Relaxed structures from a DFT study of an SnS-type monolayer of SnS; at -4% biaxial strain

They can include metastable forms, forms that only their symmetry keeps from distorting, and reference structures, such as a clean host or a free molecule. Many lattices were held, and may come from another functional.

A free-standing sheet (2 S and 2 Sn atoms), relaxed in r2SCAN+rVV10:
4
Lattice="4.1624 0 0 0 3.8061 0 0 0 17" pbc="T T F"
Sn 2.423 1.903 6.912
S 0.036 0 7.483
S 2.118 1.903 9.475
Sn 0.342 3.806 10.047

A free-standing sheet (2 S and 2 Sn atoms), relaxed in r2SCAN+rVV10:
4
Lattice="4.1624 0 0 0 3.8061 0 0 0 17" pbc="T T F"
Sn 2.036 1.903 6.941
S 0.172 0 7.499
S 2.288 1.903 9.501
Sn 0.423 0 10.059

A free-standing sheet (2 S and 2 Sn atoms), relaxed in r2SCAN+rVV10:
4
Lattice="4.1624 0 0 0 3.8061 0 0 0 17" pbc="T T F"
Sn 2.27 1.904 6.968
S 0.189 3.806 7.474
S 2.27 1.903 9.526
Sn 0.189 0 10.032

A free-standing sheet (2 S and 2 Sn atoms), relaxed in r2SCAN+rVV10 while held at one point of the path of reversal:
4
Lattice="4.1624 0 0 0 3.8061 0 0 0 17" pbc="T T F"
Sn 2.038 1.905 6.92
S 0.172 3.805 7.477
S 2.287 1.902 9.481
Sn 0.422 0 10.039

A free-standing sheet (2 S and 2 Sn atoms), relaxed in r2SCAN:
4
Lattice="4.3054 0 0 0 3.7886 0 0 0 17" pbc="T T F"
Sn 2.545 1.894 6.938
S 4.304 0 7.465
S 2.152 1.895 9.493
Sn 0.393 3.788 10.021

A free-standing sheet (2 S and 2 Sn atoms), relaxed in r2SCAN:
4
Lattice="4.3054 0 0 0 3.7886 0 0 0 17" pbc="T T F"
Sn 1.997 1.894 6.953
S 0.183 0 7.492
S 2.361 1.894 9.508
Sn 0.547 0 10.047

A free-standing sheet (2 S and 2 Sn atoms), relaxed in r2SCAN:
4
Lattice="4.3054 0 0 0 3.7886 0 0 0 17" pbc="T T F"
Sn 2.348 1.896 7.022
S 0.196 3.787 7.431
S 2.348 1.893 9.569
Sn 0.196 0.002 9.978

A free-standing sheet (2 S and 2 Sn atoms), relaxed in r2SCAN while held at one point of the path of reversal:
4
Lattice="4.3054 0 0 0 3.7886 0 0 0 17" pbc="T T F"
Sn 1.997 1.894 6.931
S 0.183 0 7.472
S 2.361 1.894 9.487
Sn 0.547 0 10.027

A free-standing sheet (2 S and 2 Sn atoms), relaxed in PBEsol:
4
Lattice="3.9244 0 0 0 3.8829 0 0 0 17" pbc="T T F"
Sn 2.139 1.941 6.921
S 0.178 0 7.506
S 2.141 1.941 9.494
Sn 0.18 0 10.079

A free-standing sheet (2 S and 2 Sn atoms), relaxed in LDA:
4
Lattice="3.8668 0 0 0 3.8412 0 0 0 17" pbc="T T F"
Sn 2.11 1.921 6.903
S 0.176 0 7.532
S 2.109 1.921 9.468
Sn 0.175 0 10.097
